Relaxed crystal structures

Na4SeS (P4/mmm), relaxed in r2SCAN:
{"group": "P4/mmm", "cell": {"a": 4.696, "c": 6.655}, "sites": [["Na", "4i", 0, 0.5, 0.2572], ["Se", "1a", 0, 0, 0], ["S", "1d", 0.5, 0.5, 0.5]]}

RbNaTe (P4/nmm), relaxed in r2SCAN:
{"group": "P4/nmm", "origin": 2, "cell": {"a": 5.183, "c": 8.381}, "sites": [["Na", "2a", 0.75, 0.25, 0], ["Te", "2c", 0.25, 0.25, 0.2126], ["Rb", "2c", 0.25, 0.25, 0.6554]]}

Cs2Na2TeSe (P4mm), relaxed in r2SCAN:
{"group": "P4mm", "cell": {"a": 5.152, "c": 8.394}, "sites": [["Na", "2c", 0.5, 0, 0], ["Te", "1a", 0, 0, 0.2102], ["Se", "1b", 0.5, 0.5, 0.8163], ["Cs", "1a", 0, 0, 0.6734], ["Cs", "1b", 0.5, 0.5, 0.3692]]}
